Relaxed structures: P42/mnm IrO2(100) on R3m BaTiO3(11-20)

3 cells of IrO2(100) on 2 of BaTiO3(11-20), with [011] along [1-102]; the film is strained by +3.6% and +3.3% in the plane and −4.8% along its normal. The learned potential PET-MAD placed the film on the substrate, for up to three pairs of terminations. DFT then relaxed up to 6 Å on each side of the interface, with the rest of the substrate held and the rest of the film rigid, and the same atoms of each slab alone.

The interface (14 Ba, 18 Ir, 78 O and 14 Ti atoms), relaxed in r2SCAN+rVV10:
124
Lattice="0.0153 5.6645 0 -8.0031 0 0 0 0 46.08" pbc="T T F"
O -6.028 4.232 6.696
O -2.026 4.232 6.696
Ba -4.006 5.642 7.728
Ba -0.004 5.642 7.728
O -4.043 2.667 7.871
O -0.041 2.667 7.871
Ti -5.999 3.031 7.951
Ti -1.997 3.031 7.951
O -6.046 1.244 9.211
O -2.044 1.244 9.211
O -6.033 4.158 9.362
O -2.031 4.158 9.362
Ti -5.945 0.079 10.669
Ti -1.943 0.079 10.669
Ba -3.997 2.823 10.726
Ba 0.005 2.823 10.726
O -4.062 5.612 10.673
O -0.061 5.612 10.673
O -6.042 1.338 12.091
O -2.04 1.338 12.091
O -6.034 4.17 12.126
O -2.033 4.17 12.126
O -4.062 2.771 13.522
O -0.06 2.771 13.522
Ti -5.956 2.886 13.522
Ti -1.955 2.886 13.522
Ba -3.989 5.661 13.522
Ba 0.013 5.661 13.522
O -6.034 4.17 14.917
O -2.033 4.17 14.917
O -6.042 1.338 14.953
O -2.04 1.338 14.953
Ti -5.964 0.054 16.349
Ti -1.962 0.054 16.349
Ba -3.997 2.829 16.349
Ba 0.005 2.829 16.349
O -4.054 5.604 16.349
O -0.053 5.604 16.349
O -6.042 1.338 17.744
O -2.04 1.338 17.744
O -6.034 4.17 17.779
O -2.033 4.17 17.779
O -4.062 2.771 19.175
O -0.06 2.771 19.175
Ti -5.956 2.886 19.175
Ti -1.955 2.886 19.175
Ba -3.989 5.661 19.175
Ba 0.013 5.661 19.175
O -6.034 4.166 20.541
O -6.044 1.342 20.624
O -2.035 1.344 20.62
O -2.027 4.168 20.592
Ti -1.973 0.059 21.972
Ba -7.977 2.83 21.964
Ba -4.043 2.824 22.004
O -4.024 5.607 21.979
O -0.079 5.61 22.016
Ti -5.958 0.05 22.059
O -5.974 1.284 23.45
O -2.048 1.34 23.44
O -5.976 4.187 23.36
O -2.061 4.224 23.538
O -7.896 2.702 24.526
Ti -2.113 2.83 24.735
Ba -4.03 5.64 24.799
O -3.991 2.691 24.881
Ti -6.157 2.96 24.869
Ba -0.099 5.631 24.869
O -6.136 4.65 25.914
O -1.447 3.386 26.331
O -1.521 0.754 26.791
O -6.541 2.391 26.782
O -3.856 4.369 27.072
Ir -0.499 2.276 27.663
Ir -5.696 4.066 27.72
Ir -3.107 0.337 27.903
O -7.567 3.88 28.467
O -4.969 0.105 28.574
O -2.282 2.024 28.581
O -7.6 1.043 28.976
O -2.194 4.747 29.024
O -4.936 2.955 29.132
Ir -0.388 5.062 29.832
Ir -5.788 1.292 29.868
Ir -3.088 3.172 29.909
O -3.947 1.535 30.717
O -1.245 3.432 30.699
O -6.601 5.318 30.682
O -1.264 0.593 31.157
O -6.614 2.495 31.174
O -3.931 4.383 31.19
Ir -3.095 0.345 32.009
Ir -0.423 2.234 32.005
Ir -5.76 4.127 32.006
O -4.926 0.097 32.829
O -2.253 1.985 32.829
O -7.583 3.873 32.829
O -7.587 1.042 33.312
O -4.915 2.93 33.312
O -2.242 4.818 33.312
Ir -5.761 1.292 34.135
Ir -3.088 3.18 34.135
Ir -0.415 5.068 34.135
O -3.943 1.551 34.989
O -1.27 3.439 34.989
O -6.6 5.327 34.989
O -1.281 0.613 35.416
O -6.612 2.501 35.416
O -3.939 4.389 35.416
Ir -3.094 0.345 36.276
Ir -0.421 2.234 36.276
Ir -5.752 4.122 36.276
O -4.887 0.046 37.174
O -2.214 1.935 37.174
O -7.544 3.823 37.174
O -7.596 1.049 37.571
O -4.923 2.937 37.571
O -2.25 4.825 37.571
Ir -5.738 1.251 38.391
Ir -3.065 3.139 38.391
Ir -0.392 5.027 38.391
O -4.077 1.74 39.349
O -1.404 3.628 39.349
O -6.735 5.516 39.349

The strained slab of P42/mnm IrO2(100) alone (18 Ir and 36 O atoms), relaxed in r2SCAN+rVV10:
54
Lattice="0.0153 5.6645 0 -8.0031 0 0 0 0 25.6" pbc="T T F"
O -1.355 0.734 6.589
O -6.685 2.622 6.589
O -4.012 4.51 6.589
Ir -3.079 0.337 7.492
Ir -0.406 2.226 7.492
Ir -5.737 4.114 7.492
O -4.937 0.132 8.288
O -2.265 2.021 8.288
O -7.595 3.909 8.288
O -7.566 1.023 8.731
O -4.893 2.911 8.731
O -2.22 4.799 8.731
Ir -5.761 1.306 9.603
Ir -3.088 3.194 9.603
Ir -0.415 5.082 9.603
O -3.943 1.571 10.443
O -1.27 3.46 10.443
O -6.6 5.348 10.443
O -1.282 0.633 10.896
O -6.612 2.521 10.896
O -3.939 4.41 10.896
Ir -3.101 0.372 11.739
Ir -0.428 2.26 11.739
Ir -5.758 4.149 11.739
O -4.928 0.122 12.561
O -2.256 2.011 12.561
O -7.586 3.899 12.561
O -7.59 1.068 13.045
O -4.917 2.956 13.045
O -2.244 4.844 13.045
Ir -5.763 1.318 13.867
Ir -3.09 3.206 13.867
Ir -0.418 5.094 13.867
O -3.946 1.577 14.722
O -1.273 3.465 14.722
O -6.603 5.353 14.722
O -1.284 0.639 15.149
O -6.614 2.527 15.149
O -3.942 4.415 15.149
Ir -3.097 0.371 16.009
Ir -0.424 2.26 16.009
Ir -5.754 4.148 16.009
O -4.889 0.072 16.907
O -2.217 1.96 16.907
O -7.547 3.849 16.907
O -7.599 1.075 17.304
O -4.926 2.963 17.304
O -2.253 4.851 17.304
Ir -5.741 1.277 18.124
Ir -3.068 3.165 18.124
Ir -0.395 5.053 18.124
O -4.08 1.766 19.082
O -1.407 3.654 19.082
O -6.737 5.542 19.082
